Relaxed surfaces of As2O3S3 (R-3m)

Miller indices refer to the conventional cell with roughly a = 7.8 Å, c = 37.6 Å. A slab's termination, or an adsorbate's site, needn't be the most stable one. Unless it was free, the lattice is the bulk crystal's, which may come from another functional.

A (11-23) slab (24 As, 36 O and 36 S atoms), relaxed in r2SCAN+rVV10:
96
Lattice="13.0597 0 0 -2.1766 13.0943 0 0 0 27.1529" pbc="T T F"
S 3.257 4.952 7.312
S 5.045 5.971 7.401
As 9.538 8.828 7.883
O 7.827 8.323 8.03
O -0.71 9.906 8.419
O 9.408 10.481 8.564
S 6.156 4.848 8.734
As -0.833 11.672 8.71
S 2.366 5.431 9.113
O 0.875 12.017 9.117
O 10.216 7.95 9.294
As 6.79 8.417 9.491
As 0.024 8.668 9.494
S 5.668 1.15 9.763
O 1.604 9.474 9.766
O 7.082 10.137 9.921
S 7.497 2.057 10.042
As 8.662 10.966 10.126
As 1.9 11.158 10.316
O -1.527 11.673 10.366
S 3.453 4.313 10.471
S 5.287 5.269 10.561
O 7.892 7.587 10.647
S 9.89 4.323 10.66
S 11.777 5.148 10.847
As 9.613 7.992 10.994
O -0.784 9.11 11.038
O 9.463 9.774 11.208
S 8.467 0.761 11.329
S 4.691 1.476 11.555
As 3.092 7.792 11.631
O 0.784 11.26 11.725
O 1.376 7.249 11.754
As -0.939 10.74 11.792
S -0.323 3.852 12.143
O 5.765 8.807 12.174
O 2.932 9.431 12.362
As 5.602 10.586 12.406
S 8.995 4.727 12.477
O 7.32 10.99 12.785
S 5.649 0.209 12.878
S 7.512 1.084 13.128
O 3.73 6.893 13.056
S 12.092 0.17 13.184
As 0.301 7.344 13.195
As 6.555 7.593 13.242
S 0.929 0.976 13.375
O 8.127 8.448 13.477
O 0.579 9.057 13.676
S 9.954 3.435 13.778
As 2.151 9.912 13.911
S 3.371 3.327 14.025
S 11.85 4.241 13.969
As 8.405 10.161 13.958
O 4.976 10.612 14.096
S 5.234 4.202 14.275
O 1.386 6.515 14.368
As 3.104 6.919 14.747
S -0.288 12.779 14.676
O 5.774 8.074 14.791
S 11.206 0.558 15.01
O 2.941 8.698 14.979
O 7.923 6.245 15.427
As 9.646 6.766 15.361
O 7.33 10.256 15.398
As 5.614 9.713 15.522
S 6.192 2.934 15.598
S 2.417 3.649 15.824
O -0.757 7.731 15.945
O 9.491 8.395 16.115
As -0.906 9.514 16.159
S 9.989 12.357 16.306
S 0.993 0.088 16.493
O 0.815 9.918 16.506
S 3.42 12.236 16.592
S 7.43 0.098 16.682
O 10.233 5.832 16.787
As 6.806 6.347 16.837
As 0.044 6.54 17.027
S 3.387 2.354 17.111
O 1.624 7.368 17.232
S 5.215 3.261 17.39
O 7.102 8.032 17.387
As 8.683 8.837 17.658
As 1.917 9.088 17.662
O -1.51 9.556 17.859
O 7.831 5.488 18.036
S 6.341 12.074 18.04
As 9.54 5.834 18.443
S 2.55 12.657 18.419
O -0.702 7.024 18.589
O 9.416 7.599 18.734
O 0.88 9.183 19.123
As -0.832 8.677 19.27
S 3.661 11.535 19.752
S 5.45 12.553 19.841

A (11-20) slab (24 As, 36 O and 36 S atoms), relaxed in r2SCAN+rVV10:
96
Lattice="13.0597 0 0 4.3532 12.5399 0 0 0 24.6775" pbc="T T F"
As 1.354 1.467 6.857
As 16.059 11.073 6.857
O 11.591 0.312 7.057
O 3.068 1.899 7.142
S 5.576 4.291 7.127
S 11.837 8.249 7.127
O 14.345 10.641 7.142
O 5.822 12.228 7.057
S 7.416 5.218 7.188
S 9.997 7.322 7.188
As 10.857 1.214 8.427
As 6.556 11.325 8.427
O 9.27 0.375 8.46
As 4.098 1.393 8.524
O 0.674 1.927 8.453
O 16.739 10.613 8.453
As 13.314 11.146 8.524
O 8.143 12.164 8.46
S 8.358 4.292 8.774
S 4.594 5.089 8.76
S 12.819 7.451 8.76
S 9.055 8.248 8.774
O 11.652 0.361 9.795
O 5.761 12.179 9.795
O 2.993 1.887 9.858
O 14.42 10.653 9.858
As 1.268 1.414 10.077
As 16.145 11.126 10.077
S 5.521 4.192 10.374
S 7.394 5.081 10.422
S 10.018 7.459 10.422
S 11.892 8.348 10.374
As 7.769 1.466 10.722
S 12.172 4.179 10.71
S 14.054 5.036 10.718
S 3.359 7.503 10.718
S 5.24 8.361 10.71
As 9.644 11.074 10.722
O 5.119 0.308 10.98
O 9.484 1.963 10.981
O 7.929 10.577 10.981
O 12.293 12.232 10.98
O 2.763 0.294 12.339
As 4.33 1.188 12.339
As 10.565 1.487 12.339
O 7.134 1.944 12.339
S 1.932 4.158 12.339
S 11.235 5.043 12.339
S 6.178 7.497 12.339
S 15.481 8.382 12.339
O 10.279 10.596 12.339
As 6.848 11.053 12.339
As 13.082 11.352 12.339
O 14.65 12.246 12.339
O 5.119 0.308 13.698
O 9.484 1.963 13.697
O 7.929 10.577 13.697
O 12.293 12.232 13.698
As 7.769 1.466 13.956
S 12.172 4.179 13.967
S 14.054 5.036 13.96
S 3.359 7.503 13.96
S 5.24 8.361 13.967
As 9.644 11.074 13.956
S 5.521 4.192 14.303
S 7.394 5.081 14.256
S 10.018 7.459 14.256
S 11.892 8.348 14.303
As 1.268 1.414 14.601
As 16.145 11.126 14.601
O 2.993 1.887 14.82
O 14.42 10.653 14.82
O 11.652 0.361 14.883
O 5.761 12.179 14.883
S 8.358 4.292 15.903
S 4.594 5.089 15.917
S 12.819 7.451 15.917
S 9.055 8.248 15.903
O 9.27 0.375 16.218
As 4.098 1.393 16.153
O 0.674 1.927 16.225
O 16.739 10.613 16.225
As 13.314 11.146 16.153
O 8.143 12.164 16.218
As 10.857 1.214 16.251
As 6.556 11.325 16.251
O 3.068 1.899 17.535
S 7.416 5.218 17.49
S 9.997 7.322 17.49
O 14.345 10.641 17.535
O 11.591 0.312 17.62
S 5.576 4.291 17.551
S 11.837 8.249 17.551
O 5.822 12.228 17.62
As 1.354 1.467 17.821
As 16.059 11.073 17.821

A (01-12) slab (16 As, 24 O and 24 S atoms), relaxed in r2SCAN+rVV10 with the first 34 atoms held:
64
Lattice="7.54 0 0 0 13.274 0 0 0 29.7227" pbc="T T F"
O 2.413 9.144 11.745
O 5.127 9.144 11.745
S 1.626 3.865 12.381
S 5.914 3.865 12.381
As 2.154 10.772 12.469
As 5.386 10.772 12.469
S 0 0.334 12.779
O 3.77 6.952 13.109
O 3.77 11.03 13.225
S 0 4.374 13.555
As 2.154 7.21 13.865
As 5.386 7.21 13.865
S 1.626 0.844 13.953
S 5.914 0.844 13.953
O 2.413 8.838 14.589
O 5.127 8.838 14.589
O 2.416 6.184 15.324
O 5.124 6.184 15.324
S 1.629 12.683 15.444
S 5.911 12.683 15.444
As 3.77 9.421 15.62
O 0 7.773 15.694
S 3.77 2.647 15.889
As 0 9.548 15.993
As 3.77 6.292 16.51
S 0 13.194 16.614
O 3.77 8.068 16.809
As 0 6.42 16.882
S 2.141 3.157 17.059
S 5.399 3.157 17.059
O 1.354 9.657 17.179
O 6.186 9.657 17.179
O 1.357 7.002 17.914
O 6.183 7.002 17.914
O 0 9.104 6.878
As 1.603 9.339 7.637
As 5.937 9.339 7.637
O 1.355 10.988 8.299
O 6.185 10.988 8.299
O 1.354 8.343 9.112
O 6.186 8.343 9.112
As 0 11.562 9.332
O 3.77 9.944 9.52
S 0 4.75 9.725
As 3.77 11.715 9.837
As 0 8.467 10.296
O 0 10.248 10.557
As 3.77 8.58 10.7
S 1.622 5.291 10.885
S 5.918 5.291 10.885
O 2.412 11.798 11.011
O 5.128 11.798 11.011
S 2.154 1.741 18.555
S 5.386 1.741 18.555
As 1.606 8.623 18.633
As 5.934 8.623 18.633
S 3.77 11.432 18.749
O 0 8.847 19.404
S 3.77 2.299 19.71
S 2.138 12.021 19.878
S 5.402 12.021 19.878
S 2.159 10.733 21.493
S 5.381 10.733 21.493
S 3.77 11.404 22.593

A (02-21) slab (32 As, 48 O and 48 S atoms), relaxed in r2SCAN+rVV10 with the first 69 atoms held:
128
Lattice="7.54 0 0 -3.77 25.174 0 0 0 29.8522" pbc="T T F"
As 0 13.323 11.525
S 3.77 17.224 11.564
As 3.77 13.538 11.855
S 2.144 4.598 12.01
S 5.396 4.598 12.01
O -1.354 10.111 12.031
O 1.354 10.111 12.031
O 3.77 11.743 12
O 0 1.426 12.062
O 3.77 22.619 12.948
O 0 12.302 13.009
O 2.416 13.934 12.978
O 5.124 13.934 12.978
S -1.626 19.447 12.999
S 1.626 19.447 12.999
As 0 10.507 13.154
S 0 6.821 13.445
As 3.77 10.722 13.484
As -2.154 23.054 13.618
As 2.154 23.054 13.618
S 2.141 3.573 13.808
S 5.399 3.573 13.808
O -2.413 24.81 13.921
O 2.413 24.81 13.921
S 0 20.228 14.012
S 0 16.122 14.25
O 2.413 11.54 14.341
O 5.127 11.54 14.341
S 1.629 7.602 14.454
S 5.911 7.602 14.454
As 2.154 13.296 14.644
As 5.386 13.296 14.644
As 0 0.453 14.778
S 3.77 4.355 14.817
As 3.77 0.668 15.108
O 3.77 13.731 15.314
S -1.626 16.903 15.263
S 1.626 16.903 15.263
O -2.416 22.416 15.284
O 2.416 22.416 15.284
O 0 24.048 15.253
O 2.416 1.064 16.231
O 5.124 1.064 16.231
O 3.77 9.749 16.2
S 1.626 6.577 16.252
S 5.914 6.577 16.252
O 3.77 24.607 16.262
As 3.77 22.812 16.407
S 3.77 19.126 16.698
As 0 23.027 16.737
As 2.154 10.185 16.871
As 5.386 10.185 16.871
S -1.629 15.878 17.06
S 1.629 15.878 17.06
O 2.413 11.94 17.173
O 5.127 11.94 17.173
S 0 7.359 17.265
S 0 3.252 17.503
O -1.357 23.845 17.594
O 1.357 23.845 17.594
S -2.141 19.907 17.707
S 2.141 19.907 17.707
As 2.154 0.426 17.897
As 5.386 0.426 17.897
As 3.77 12.758 18.031
S 0 16.659 18.069
O 2.416 9.547 18.536
O 5.124 9.547 18.536
O 3.77 0.862 18.567
S 3.77 7.067 7.225
S 3.77 16.54 7.81
S 2.159 7.997 8.118
S 5.381 7.997 8.118
As 0 1.383 8.627
O 3.77 24.768 8.646
S -2.151 17.385 8.772
S 2.151 17.385 8.772
O 1.372 1.697 9.732
O 6.168 1.697 9.732
O 0 10.351 9.678
S 2.136 7.162 10.007
S 5.404 7.162 10.007
As 3.77 23.705 10.089
S 0 19.679 10.208
As -1.605 10.767 10.366
As 1.605 10.767 10.366
O -1.345 12.523 10.64
O 1.345 12.523 10.64
S -2.137 16.413 10.593
S 2.137 16.413 10.593
S 3.77 3.814 11.004
S 3.77 8.014 10.952
O -2.399 24.441 10.978
O 2.399 24.441 10.978
S -1.621 20.476 11.208
S 1.621 20.476 11.208
As 1.612 1.004 11.371
As 5.928 1.004 11.371
As 0 12.96 18.39
S 1.633 4.052 18.483
S 5.907 4.052 18.483
O 0 11.171 18.593
O 3.77 11.73 19.515
O -1.354 13.382 19.505
O 1.354 13.382 19.505
S -2.147 18.862 19.49
S 2.147 18.862 19.49
O 0 22.077 19.479
As 3.77 9.935 19.653
As 0 10.213 20.113
As -1.612 22.496 20.166
As 1.612 22.496 20.166
S 1.618 3.073 20.306
S 5.922 3.073 20.306
S 3.77 19.64 20.506
O -1.373 24.236 20.543
O 1.373 24.236 20.543
O -1.355 11.031 20.963
O 1.355 11.031 20.963
As -1.603 12.794 21.184
As 1.603 12.794 21.184
S 0 3.92 21.266
As 0 24.981 21.422
O -1.372 21.817 21.811
O 1.372 21.817 21.811
O 0 13.216 21.859
As 0 22.144 22.914
O 0 23.932 22.875
